Relaxed crystal structures

Ru3Si (I4/mmm), relaxed in r2SCAN:
{"group": "I4/mmm", "cell": {"a": 3.724, "c": 7.598}, "sites": [["Ru", "2a", 0, 0, 0], ["Ru", "4d", 0, 0.5, 0.25], ["Si", "2b", 0, 0, 0.5]]}

Ru3Si (Pnma), relaxed in r2SCAN:
{"group": "Pnma", "cell": {"a": 5.156, "b": 8.019, "c": 5.139}, "sites": [["Ru", "4c", -0.0188, 0.25, 0.933], ["Ru", "8d", 0.1875, 0.0233, 0.3072], ["Si", "4c", 0.9388, 0.25, 0.4627]]}

Ru3Si (P63/mmc), relaxed in r2SCAN:
{"group": "P6_3/mmc", "cell": {"a": 5.376, "c": 4.25}, "sites": [["Ru", "6h", 0.8299, 0.6598, 0.25], ["Si", "2c", "1/3", "2/3", 0.25]]}

Ru3Si (Pmma), relaxed in r2SCAN:
{"group": "Pmma", "cell": {"a": 4.224, "b": 2.816, "c": 17.488}, "sites": [["Ru", "2e", 0.25, 0, 0.0563], ["Si", "2f", 0.75, 0.5, 0.0623], ["Ru", "2e", 0.75, 0, 0.1752], ["Si", "2f", 0.25, 0.5, 0.172], ["Ru", "2e", 0.25, 0, 0.2834], ["Ru", "2f", 0.75, 0.5, 0.3225], ["Ru", "2f", 0.25, 0.5, 0.4131], ["Ru", "2e", 0.75, 0, 0.4553]]}

Ru3Si (Pmma), relaxed in r2SCAN:
{"group": "Pmma", "cell": {"a": 4.21, "b": 2.811, "c": 87.636}, "sites": [["Ru", "2e", 0.25, 0, 0.0117], ["Si", "2f", 0.75, 0.5, 0.0118], ["Ru", "2e", 0.75, 0, 0.0352], ["Si", "2f", 0.25, 0.5, 0.0353], ["Ru", "2e", 0.25, 0, 0.0587], ["Si", "2f", 0.75, 0.5, 0.0588], ["Ru", "2e", 0.75, 0, 0.0822], ["Si", "2f", 0.25, 0.5, 0.0823], ["Ru", "2e", 0.25, 0, 0.1057], ["Si", "2f", 0.75, 0.5, 0.1058], ["Ru", "2e", 0.75, 0, 0.1291], ["Si", "2f", 0.25, 0.5, 0.1293], ["Ru", "2e", 0.25, 0, 0.1525], ["Si", "2f", 0.75, 0.5, 0.1529], ["Ru", "2e", 0.75, 0, 0.1761], ["Si", "2f", 0.25, 0.5, 0.1761], ["Ru", "2e", 0.25, 0, 0.1992], ["Si", "2f", 0.75, 0.5, 0.2004], ["Ru", "2e", 0.75, 0, 0.2228], ["Si", "2f", 0.25, 0.5, 0.2226], ["Ru", "2e", 0.25, 0, 0.2448], ["Ru", "2f", 0.75, 0.5, 0.2528], ["Ru", "2f", 0.25, 0.5, 0.2708], ["Ru", "2e", 0.75, 0, 0.2791], ["Ru", "2e", 0.25, 0, 0.2969], ["Ru", "2f", 0.75, 0.5, 0.3058], ["Ru", "2f", 0.25, 0.5, 0.3237], ["Ru", "2e", 0.75, 0, 0.3322], ["Ru", "2e", 0.25, 0, 0.35], ["Ru", "2f", 0.75, 0.5, 0.3587], ["Ru", "2f", 0.25, 0.5, 0.3765], ["Ru", "2e", 0.75, 0, 0.3852], ["Ru", "2e", 0.25, 0, 0.403], ["Ru", "2f", 0.75, 0.5, 0.4116], ["Ru", "2f", 0.25, 0.5, 0.4295], ["Ru", "2e", 0.75, 0, 0.4381], ["Ru", "2e", 0.25, 0, 0.456], ["Ru", "2f", 0.75, 0.5, 0.4646], ["Ru", "2f", 0.25, 0.5, 0.4824], ["Ru", "2e", 0.75, 0, 0.4911]]}

Ru3Si (P21/m), relaxed in r2SCAN:
{"group": "P2_1/m", "cell": {"a": 7.139, "b": 4.217, "c": 34.693, "beta": 92.42}, "sites": [["Ru", "2e", 0.7503, 0.25, 0], ["Si", "2e", 0.0874, 0.25, 0.0242], ["Ru", "2e", 0.4253, 0.25, 0.0474], ["Si", "2e", 0.7619, 0.25, 0.0724], ["Ru", "2e", 0.1002, 0.25, 0.0947], ["Si", "2e", 0.4349, 0.25, 0.1205], ["Ru", "2e", 0.7742, 0.25, 0.1414], ["Si", "2e", 0.1093, 0.25, 0.1701], ["Ru", "2e", 0.4431, 0.25, 0.1893], ["Si", "2e", 0.7985, 0.25, 0.2335], ["Ru", "2e", 0.1449, 0.25, 0.2421], ["Ru", "2e", 0.5202, 0.25, 0.2768], ["Ru", "2e", 0.8875, 0.25, 0.3059], ["Ru", "2e", 0.2523, 0.25, 0.3282], ["Ru", "2e", 0.6121, 0.25, 0.3539], ["Ru", "2e", 0.9763, 0.25, 0.3807], ["Ru", "2e", 0.3364, 0.25, 0.4055], ["Ru", "2e", 0.6998, 0.25, 0.4317], ["Ru", "2e", 0.0627, 0.25, 0.4575], ["Ru", "2e", 0.4254, 0.25, 0.4827], ["Ru", "2e", 0.7873, 0.25, 0.5084], ["Ru", "2e", 0.1498, 0.25, 0.5343], ["Ru", "2e", 0.5132, 0.25, 0.5603], ["Ru", "2e", 0.8749, 0.25, 0.5849], ["Ru", "2e", 0.2382, 0.25, 0.611], ["Ru", "2e", 0.6007, 0.25, 0.6368], ["Ru", "2e", 0.9596, 0.25, 0.6617], ["Ru", "2e", 0.322, 0.25, 0.6882], ["Ru", "2e", 0.6867, 0.25, 0.715], ["Ru", "2e", 0.0512, 0.25, 0.734], ["Ru", "2e", 0.3877, 0.25, 0.7662], ["Si", "2e", 0.72, 0.25, 0.7854], ["Ru", "2e", 0.0492, 0.25, 0.8105], ["Si", "2e", 0.3888, 0.25, 0.8343], ["Ru", "2e", 0.7284, 0.25, 0.8583], ["Si", "2e", 0.0643, 0.25, 0.8806], ["Ru", "2e", 0.4028, 0.25, 0.9055], ["Si", "2e", 0.7392, 0.25, 0.9285], ["Ru", "2e", 0.0765, 0.25, 0.9527], ["Si", "2e", 0.4131, 0.25, 0.9765]]}

Ru3Si (I-4), relaxed in r2SCAN:
{"group": "I-4", "cell": {"a": 9.451, "c": 4.776}, "sites": [["Ru", "8g", 0.0928, 0.1019, 0.2149], ["Ru", "8g", 0.3496, 0.0226, 0.9818], ["Ru", "8g", 0.1849, 0.2205, 0.7488], ["Si", "8g", 0.2897, 0.0269, 0.4928]]}

Ru3Si (P4/mmm), relaxed in r2SCAN:
{"group": "P4/mmm", "cell": {"a": 2.806, "c": 26.423}, "sites": [["Ru", "1a", 0, 0, 0], ["Si", "2h", 0.5, 0.5, 0.0568], ["Ru", "2g", 0, 0, 0.1118], ["Si", "2h", 0.5, 0.5, 0.1708], ["Ru", "2g", 0, 0, 0.2233], ["Ru", "2h", 0.5, 0.5, 0.2947], ["Ru", "2g", 0, 0, 0.362], ["Ru", "2h", 0.5, 0.5, 0.4318], ["Ru", "1b", 0, 0, 0.5]]}

Rh3Si (I-4), relaxed in r2SCAN:
{"group": "I-4", "cell": {"a": 9.61, "c": 4.665}, "sites": [["Rh", "8g", 0.0858, 0.1009, 0.245], ["Rh", "8g", 0.3605, 0.0235, 0.9848], ["Rh", "8g", 0.1904, 0.2184, 0.7459], ["Si", "8g", 0.2882, 0.0256, 0.4886]]}

Rh3Si (Pmma), relaxed in r2SCAN:
{"group": "Pmma", "cell": {"a": 4.287, "b": 2.804, "c": 17.867}, "sites": [["Rh", "2e", 0.25, 0, 0.0574], ["Si", "2f", 0.75, 0.5, 0.0615], ["Rh", "2e", 0.75, 0, 0.1704], ["Si", "2f", 0.25, 0.5, 0.1772], ["Rh", "2e", 0.25, 0, 0.2808], ["Rh", "2f", 0.75, 0.5, 0.325], ["Rh", "2f", 0.25, 0.5, 0.4156], ["Rh", "2e", 0.75, 0, 0.4543]]}

Ru3Si (Pmma), relaxed in r2SCAN:
{"group": "Pmma", "cell": {"a": 4.213, "b": 2.811, "c": 52.568}, "sites": [["Ru", "2e", 0.25, 0, 0.0149], ["Ru", "2e", 0.25, 0, 0.1032], ["Ru", "2e", 0.25, 0, 0.1917], ["Ru", "2e", 0.25, 0, 0.2854], ["Ru", "2e", 0.25, 0, 0.3633], ["Ru", "2e", 0.25, 0, 0.4414], ["Ru", "2e", 0.25, 0, 0.5195], ["Ru", "2e", 0.25, 0, 0.5975], ["Ru", "2e", 0.25, 0, 0.6752], ["Ru", "2e", 0.25, 0, 0.7512], ["Ru", "2e", 0.25, 0, 0.8381], ["Ru", "2e", 0.25, 0, 0.9265], ["Ru", "2f", 0.25, 0.5, 0.059], ["Ru", "2f", 0.25, 0.5, 0.1472], ["Ru", "2f", 0.25, 0.5, 0.2355], ["Ru", "2f", 0.25, 0.5, 0.7946], ["Ru", "2f", 0.25, 0.5, 0.8826], ["Ru", "2f", 0.25, 0.5, 0.9707], ["Si", "2f", 0.25, 0.5, 0.3228], ["Si", "2f", 0.25, 0.5, 0.4019], ["Si", "2f", 0.25, 0.5, 0.4804], ["Si", "2f", 0.25, 0.5, 0.5587], ["Si", "2f", 0.25, 0.5, 0.6368], ["Si", "2f", 0.25, 0.5, 0.7142]]}
